Relaxed structures: Fm-3m NaBr(100) on P4/nmm LaOBr(001)

1 cell of NaBr(100) on 1 of LaOBr(001), with [01-1] along [100]; the film is strained by −0.5% and −0.5% in the plane and +0.4% along its normal. The learned potential PET-MAD placed the film on the substrate, for up to three pairs of terminations. DFT then relaxed up to 6 Å on each side of the interface, with the rest of the substrate held and the rest of the film rigid, and the same atoms of each slab alone.

The interface (13 Br, 6 La, 7 Na and 6 O atoms), relaxed in r2SCAN+rVV10:
32
Lattice="4.1433 0 0 0 4.1433 0 0 0 56" pbc="T T F"
Br 2.07 0.003 7.578
La 0.003 2.072 9.166
O 0.007 0.002 10.363
O 2.076 2.072 10.361
La 2.073 0.003 11.564
Br 0 2.072 13.055
Br 2.072 0 15.081
La 0 2.072 16.574
O 0 0 17.768
O 2.072 2.072 17.768
La 2.072 0 18.963
Br 0 2.072 20.456
Br 2.072 0 22.482
La 0.001 2.071 23.973
O 2.075 2.071 25.17
O 0.003 4.142 25.17
La 2.075 4.142 26.364
Br 0.005 2.07 27.854
Br 2.085 4.139 30.538
Na 0.014 2.069 30.727
Na 2.084 4.132 33.542
Br 0.014 2.061 33.604
Na 0.015 2.059 36.534
Br 2.087 4.131 36.534
Br 0.015 2.059 39.492
Na 2.087 4.131 39.492
Na 0.015 2.059 42.449
Br 2.087 4.131 42.449
Br 0.015 2.056 45.389
Na 2.095 4.133 45.426
Na 0.018 2.056 48.293
Br 2.088 4.125 48.426

The strained slab of Fm-3m NaBr(100) alone (7 Br and 7 Na atoms), relaxed in r2SCAN+rVV10:
14
Lattice="4.1433 0 0 0 4.1433 0 0 0 32" pbc="T T F"
Br 2.083 4.137 7.069
Na 0.014 2.071 7.202
Br 0.016 2.057 10.099
Na 2.086 4.137 10.058
Na 0.015 2.057 13.038
Br 2.087 4.129 13.038
Br 0.015 2.057 15.996
Na 2.087 4.129 15.996
Na 0.015 2.057 18.954
Br 2.087 4.129 18.954
Br 0.016 2.054 21.893
Na 2.095 4.13 21.931
Na 0.018 2.054 24.798
Br 2.089 4.123 24.931
